Relaxed surfaces of Ta6BCN (P312)

Miller indices refer to the conventional cell with roughly a = 5.4 Å, c = 5.0 Å. A slab's termination, or an adsorbate's site, needn't be the most stable one. Unless it was free, the lattice is the bulk crystal's, which may come from another functional.

A (2-1-11) slab (5 B, 5 C, 5 N and 30 Ta atoms), relaxed in r2SCAN:
45
Lattice="7.3256 0 0 1.3574 7.1987 0 0 0 24.7673" pbc="T T F"
B 3.353 2.773 7.418
C 5.357 0.397 7.528
Ta 0.165 0.137 7.641
Ta 5.562 2.539 7.563
Ta 3.513 4.982 7.605
N 1.392 5.201 7.569
Ta 6.589 5.453 7.834
Ta 3.23 0.589 7.897
Ta 1.183 3.076 7.874
Ta 3.531 2.932 9.807
Ta 5.524 0.549 9.854
Ta 1.561 5.326 9.873
N 3.341 0.751 10.011
C 1.359 3.145 10.012
B 6.691 5.552 10.019
Ta 1.166 0.973 10.196
Ta 6.5 3.35 10.198
Ta 4.498 5.762 10.211
Ta 3.549 0.9 12.171
Ta 1.544 3.322 12.178
Ta 6.879 5.704 12.221
B 1.357 1.126 12.384
N 6.694 3.524 12.384
C 4.704 5.925 12.384
Ta 4.518 3.747 12.547
Ta 6.49 1.349 12.589
Ta 2.53 6.129 12.597
Ta 1.542 1.285 14.572
Ta 6.902 3.682 14.57
Ta 4.903 6.097 14.557
B 4.702 3.903 14.749
C 6.698 1.498 14.755
N 2.715 6.305 14.756
Ta 4.517 1.704 14.895
Ta 2.509 4.123 14.914
Ta 7.862 6.523 14.961
Ta 6.798 1.658 16.893
Ta 4.818 3.985 16.933
Ta 2.895 6.384 16.87
Ta 2.549 2.114 17.127
N 4.672 1.846 17.199
C 2.69 4.259 17.239
Ta 7.872 4.454 17.205
Ta 5.852 6.921 17.163
B 8.052 6.669 17.349

A (0001) slab (3 B, 3 C, 3 N and 18 Ta atoms), relaxed in r2SCAN:
27
Lattice="5.3988 0 0 -2.6994 4.6755 0 0 0 27.3305" pbc="T T F"
Ta 3.54 0.002 7.482
Ta 0.932 1.609 7.482
Ta 3.627 3.064 7.482
B 0 0 8.658
N 2.699 1.558 8.724
C 0 3.117 8.719
Ta -0.902 1.57 9.959
Ta 1.791 3.109 9.959
Ta -0.888 4.672 9.959
Ta 3.578 0 12.409
Ta 0.91 1.577 12.409
Ta -1.789 3.099 12.409
B 0 0 13.665
N 2.699 1.558 13.665
C 0 3.117 13.665
Ta 1.821 0 14.922
Ta -0.91 1.577 14.922
Ta 1.789 3.099 14.922
Ta 0.902 1.57 17.371
Ta -1.791 3.109 17.371
Ta 0.888 4.672 17.371
N 2.699 1.558 18.607
C 0 3.117 18.612
B 0 0 18.673
Ta 1.859 0.002 19.849
Ta 4.467 1.609 19.849
Ta 1.772 3.064 19.849

A (2-1-12) slab (6 B, 6 C, 6 N and 36 Ta atoms), relaxed in r2SCAN:
54
Lattice="7.3256 0 0 0 9.351 0 0 0 24.6927" pbc="T T F"
Ta 7.209 3.052 7.628
B 1.402 4.671 7.596
Ta 7.215 6.31 7.615
Ta 7.227 9.343 7.593
C 1.394 1.56 7.728
N 1.382 7.794 7.784
Ta 2.876 3.079 8.189
Ta 2.837 6.273 8.241
Ta 2.776 9.347 8.292
Ta 5.193 4.682 9.235
Ta 5.153 1.563 9.257
Ta 5.151 7.779 9.257
B 6.677 0.001 9.646
N 6.695 3.117 9.639
C 6.691 6.234 9.637
Ta 0.88 4.683 9.927
Ta 0.878 1.562 9.988
Ta 0.861 7.786 10.012
Ta 3.167 3.096 11.088
Ta 3.169 6.257 11.112
Ta 3.194 9.348 11.123
C 4.692 1.557 11.421
B 4.691 4.676 11.399
N 4.693 7.793 11.429
Ta 6.224 3.102 11.707
Ta 6.219 6.246 11.726
Ta 6.188 0.002 11.778
Ta 1.231 4.677 12.915
Ta 1.2 1.571 12.967
Ta 1.196 7.777 12.986
B 2.728 0 13.294
N 2.726 3.117 13.264
C 2.727 6.233 13.272
Ta 4.25 1.581 13.581
Ta 4.225 4.673 13.57
Ta 4.252 7.772 13.605
Ta 6.558 3.11 14.681
Ta 6.541 6.238 14.705
Ta 6.539 0.007 14.766
B 0.742 4.676 15.046
C 0.728 1.559 15.056
N 0.724 7.793 15.054
Ta 2.268 3.103 15.436
Ta 2.266 6.238 15.436
Ta 2.226 0.006 15.457
Ta 4.643 4.672 16.401
Ta 4.582 1.597 16.452
Ta 4.543 7.755 16.503
N 6.037 3.119 16.909
C 6.025 6.235 16.965
Ta 0.204 1.635 17.077
Ta 0.192 4.668 17.1
Ta 0.21 7.728 17.065
B 6.017 9.347 17.096

A (10-10) slab (6 B, 6 C, 6 N and 36 Ta atoms), relaxed in r2SCAN with the first 24 atoms held:
54
Lattice="7.3256 0 0 0.632 7.2983 0 0 0 28.942" pbc="T T F"
Ta 5.803 0.318 12.125
N 1.989 1.825 12.141
Ta 5.502 3.331 12.125
Ta 2.456 3.967 12.125
N 5.968 5.474 12.141
Ta 2.155 6.98 12.125
B 0 0 13.7
Ta 3.494 1.49 13.701
Ta 0.485 2.16 13.701
B 3.979 3.649 13.7
Ta 7.473 5.139 13.701
Ta 4.464 5.809 13.701
Ta 5.801 0.317 15.273
C 1.989 1.825 15.258
Ta 5.503 3.332 15.273
Ta 2.454 3.966 15.273
C 5.968 5.474 15.258
Ta 2.156 6.982 15.273
N 0 0 16.817
Ta 3.512 1.507 16.801
Ta 0.466 2.142 16.801
N 3.979 3.649 16.817
Ta 7.491 5.156 16.801
Ta 4.445 5.792 16.801
Ta 0.364 2.041 7.615
Ta 7.591 5.253 7.613
N 7.956 7.295 7.565
B 2.093 1.838 8.854
B 5.864 5.456 8.855
Ta 5.828 0.298 9.107
Ta 5.568 3.251 9.1
Ta 2.391 4.043 9.093
Ta 2.13 6.996 9.104
Ta 4.445 5.773 10.55
Ta 3.509 1.521 10.55
Ta 0.477 2.141 10.581
C 3.977 3.648 10.557
Ta 7.482 5.156 10.583
C 0.633 7.297 10.608
Ta 2.446 3.98 18.328
Ta 2.165 6.969 18.329
B 1.988 1.825 18.35
B 5.969 5.474 18.435
Ta 5.852 0.324 18.488
Ta 5.456 3.327 18.49
Ta 3.506 1.538 19.885
Ta 0.473 2.114 19.887
Ta 7.633 5.142 19.86
Ta 4.305 5.808 19.857
C 3.966 3.676 20.011
C 0.646 7.275 20.013
Ta 2.375 3.85 21.296
Ta 2.238 7.101 21.295
N 1.99 1.828 21.429
